Relaxed crystal structures

Ga2Se3 (Cc), relaxed in r2SCAN+rVV10:
{"group": "Cc", "cell": {"a": 6.681, "b": 11.703, "c": 6.656, "beta": 108.7}, "sites": [["Ga", "4a", 0, 0.0848, 0], ["Ga", "4a", 0.0311, 0.2525, 0.5036], ["Se", "4a", 0.1317, 0.4175, 0.3609], ["Se", "4a", 0.143, 0.2591, 0.8912], ["Se", "4a", 0.166, 0.0788, 0.3863]]}

RuSi (P213), relaxed in r2SCAN+rVV10:
{"group": "P2_13", "cell": {"a": 4.695}, "sites": [["Ru", "4a", 0.12, 0.12, 0.12], ["Si", "4a", 0.4121, 0.4121, 0.4121]]}
